Relaxed point defects in RuSi (P213)

Each is one defect in a periodic cell, named by the atoms that it adds and removes. Nearby atoms may have rearranged, and its site needn't be the most stable one. Unless it was free, the lattice is the bulk crystal's, which may come from another functional.

One interstitial F atom (FRu36Si36, charge -1), loosely relaxed in r2SCAN:
73
Lattice="0 -4.7053 -9.4105 -9.4105 0 4.7053 -4.7053 9.4105 0" pbc="T T T"
Ru -5.22 2.901 -7.651
Si -2.759 -2.776 -7.474
Si -5.052 -4.362 -6.672
Si -5.109 0.443 -6.694
Si -5.099 5.113 -6.675
Ru -7.657 -0.392 -6.594
Ru -7.583 4.132 -6.558
Ru -2.934 -0.596 -6.469
Ru -6.404 -3.166 -5.31
Ru -1.77 -2.943 -5.273
Ru -11.196 1.782 -5.267
Ru -6.459 1.842 -5.294
Si -9.081 -1.899 -5.176
Si -8.98 2.8 -5.111
Si -4.263 2.771 -5.113
Si -4.205 -2.059 -5.041
F -6.605 -1.123 -5.026
Si -11.336 -0.423 -4.302
Si -1.919 -0.436 -4.286
Si -11.366 4.188 -4.287
Si -6.6 4.25 -4.327
Ru -8.836 -4.115 -4.174
Ru -8.851 0.591 -4.168
Ru -4.128 0.545 -4.121
Ru -8.745 5.167 -4.089
Ru -4.146 5.22 -4.147
Si -6.487 0.041 -3.795
Ru -9.973 -1.794 -2.92
Ru -9.971 2.882 -2.885
Ru -5.283 2.872 -2.898
Ru -5.258 7.569 -2.932
Si -7.417 -2.783 -2.783
Ru -5.187 -1.83 -2.776
Si -12.188 1.921 -2.759
Si -2.763 1.926 -2.763
Si -7.558 1.999 -2.7
Si -7.46 6.626 -2.746
Si -9.834 0.393 -1.939
Si -9.799 5.108 -1.922
Si -5.124 5.079 -1.939
Ru -7.612 -0.565 -1.772
Ru -2.81 -0.557 -1.771
Si -4.994 0.401 -1.816
Ru -12.308 4.144 -1.803
Ru -2.914 4.132 -1.795
Ru -7.597 4.128 -1.738
Ru -11.215 1.771 -0.563
Ru -1.8 1.796 -0.555
Ru -11.231 6.463 -0.551
Ru -6.473 6.476 -0.56
Ru -6.491 1.758 -0.545
Si -8.994 -1.98 -0.417
Si -9.007 2.757 -0.399
Si -4.299 2.766 -0.402
Si -4.282 7.449 -0.433
Si -9.003 7.463 -0.448
Si -6.657 -0.425 0.436
Si -11.352 4.268 0.403
Si -6.646 4.3 0.437
Si -6.609 9.002 0.427
Ru -4.127 0.547 0.548
Ru -4.118 5.239 0.547
Ru -8.874 5.272 0.524
Ru -8.85 0.558 0.57
Ru -9.982 2.9 1.785
Ru -5.293 2.897 1.776
Ru -9.973 7.6 1.77
Si -12.183 6.615 1.922
Si -7.45 6.653 1.878
Si -7.494 1.938 1.99
Si -9.871 5.146 2.711
Si -9.83 0.378 2.769
Ru -12.33 8.79 2.903

One interstitial F atom (FRu36Si36, charge +1), loosely relaxed in r2SCAN:
73
Lattice="0 -4.7053 -9.4105 -9.4105 0 4.7053 -4.7053 9.4105 0" pbc="T T T"
Ru -5.269 2.851 -7.624
Si -2.774 -2.754 -7.486
Si -5.069 -4.351 -6.693
Si -5.096 0.409 -6.664
Si -5.217 5.02 -6.672
Ru -7.558 -0.572 -6.454
Ru -2.899 -0.559 -6.495
Ru -7.59 4.128 -6.503
Ru -6.51 -3.039 -5.503
Ru -1.794 -2.922 -5.285
Ru -11.165 1.758 -5.269
Ru -6.466 1.803 -5.272
Si -8.997 -1.964 -5.141
Si -4.347 -1.935 -5.145
Si -8.972 2.755 -5.117
Si -4.267 2.769 -5.119
Si -11.385 4.188 -4.375
Si -11.332 -0.427 -4.316
Si -1.927 -0.408 -4.301
Si -6.625 4.301 -4.291
Ru -8.924 -4.228 -4.234
Si -6.547 -0.308 -4.237
Ru -8.823 5.275 -4.161
Ru -4.141 5.283 -4.175
Ru -8.809 0.554 -4.128
Ru -4.116 0.567 -4.146
F -6.754 -2.745 -3.476
Ru -9.969 -1.821 -2.918
Ru -9.964 2.926 -2.932
Ru -5.25 2.905 -2.921
Ru -5.289 7.597 -2.909
Ru -5.141 -1.758 -2.76
Si -12.164 1.926 -2.783
Si -7.451 1.941 -2.767
Si -2.741 1.944 -2.786
Si -7.48 6.642 -2.756
Si -7.942 -2.921 -2.281
Si -5.099 5.112 -1.961
Si -9.816 0.403 -1.946
Si -5.054 0.455 -1.908
Si -9.755 5.109 -1.908
Ru -7.588 -0.557 -1.756
Ru -2.856 -0.539 -1.785
Ru -12.324 4.142 -1.809
Ru -7.584 4.132 -1.803
Ru -2.882 4.153 -1.823
Ru -11.188 1.798 -0.577
Ru -6.482 1.789 -0.559
Ru -1.793 1.81 -0.586
Ru -6.481 6.474 -0.568
Ru -11.137 6.461 -0.501
Si -8.989 2.765 -0.433
Si -4.262 2.768 -0.438
Si -4.298 7.445 -0.436
Si -8.915 7.46 -0.389
Si -9.052 -1.849 -0.335
Si -6.623 -0.418 0.435
Si -11.336 4.265 0.419
Si -6.603 4.286 0.4
Si -6.594 8.998 0.394
Ru -8.855 0.548 0.549
Ru -4.112 0.551 0.55
Ru -4.109 5.252 0.539
Ru -8.797 5.237 0.575
Ru -5.236 2.911 1.748
Si -7.463 1.973 1.818
Ru -9.943 2.897 1.784
Ru -9.935 7.579 1.789
Si -12.145 6.589 1.927
Si -7.455 6.618 1.941
Si -9.814 0.39 2.764
Si -9.772 5.091 2.777
Ru -12.32 8.755 2.859

One interstitial F atom (FRu36Si36, atomic moments summing to 1 μB), loosely relaxed in r2SCAN:
73
Lattice="0 -4.7053 -9.4105 -9.4105 0 4.7053 -4.7053 9.4105 0" pbc="T T T"
Ru -5.27 2.832 -7.618
Si -2.775 -2.751 -7.486
Si -5.073 -4.357 -6.696
Si -5.102 0.411 -6.666
Si -5.219 5.011 -6.67
Ru -7.559 -0.568 -6.46
Ru -2.903 -0.557 -6.492
Ru -7.589 4.13 -6.506
Ru -6.48 -3.018 -5.513
Ru -1.794 -2.926 -5.287
Ru -11.166 1.76 -5.272
Ru -6.472 1.805 -5.261
Si -8.986 -1.973 -5.139
Si -4.344 -1.932 -5.134
Si -8.971 2.756 -5.117
Si -4.27 2.768 -5.123
Si -11.388 4.202 -4.393
Si -11.33 -0.425 -4.319
Si -1.932 -0.408 -4.301
Si -6.629 4.296 -4.292
Ru -8.945 -4.221 -4.214
Si -6.549 -0.314 -4.246
Ru -4.142 5.281 -4.174
Ru -8.809 0.555 -4.125
Ru -4.118 0.568 -4.143
Ru -8.818 5.278 -4.149
F -6.752 -2.745 -3.482
Ru -9.97 -1.811 -2.917
Ru -9.97 2.931 -2.937
Ru -5.248 2.904 -2.919
Ru -5.3 7.594 -2.916
Si -12.167 1.929 -2.785
Si -7.451 1.94 -2.765
Si -2.74 1.944 -2.784
Si -7.48 6.645 -2.755
Ru -5.145 -1.753 -2.749
Si -7.942 -2.923 -2.288
Si -5.098 5.113 -1.959
Si -9.814 0.407 -1.943
Si -5.049 0.456 -1.904
Si -9.754 5.108 -1.905
Ru -7.586 -0.558 -1.753
Ru -2.853 -0.537 -1.783
Ru -12.322 4.144 -1.807
Ru -7.581 4.129 -1.803
Ru -2.882 4.154 -1.824
Ru -11.191 1.798 -0.577
Ru -6.482 1.785 -0.558
Ru -1.791 1.812 -0.586
Ru -6.48 6.476 -0.568
Ru -11.141 6.459 -0.5
Si -8.991 2.766 -0.434
Si -4.26 2.767 -0.441
Si -8.917 7.456 -0.394
Si -4.299 7.453 -0.434
Si -9.053 -1.852 -0.337
Si -6.625 -0.424 0.443
Si -11.338 4.263 0.418
Si -6.603 4.286 0.401
Si -6.591 8.996 0.4
Ru -8.857 0.55 0.548
Ru -4.108 0.552 0.55
Ru -4.106 5.253 0.534
Ru -8.798 5.231 0.572
Ru -5.233 2.912 1.74
Si -7.462 1.97 1.822
Ru -9.945 2.897 1.784
Ru -9.917 7.576 1.785
Si -12.139 6.59 1.921
Si -7.459 6.618 1.944
Si -9.811 0.385 2.77
Si -9.772 5.093 2.775
Ru -12.327 8.745 2.842
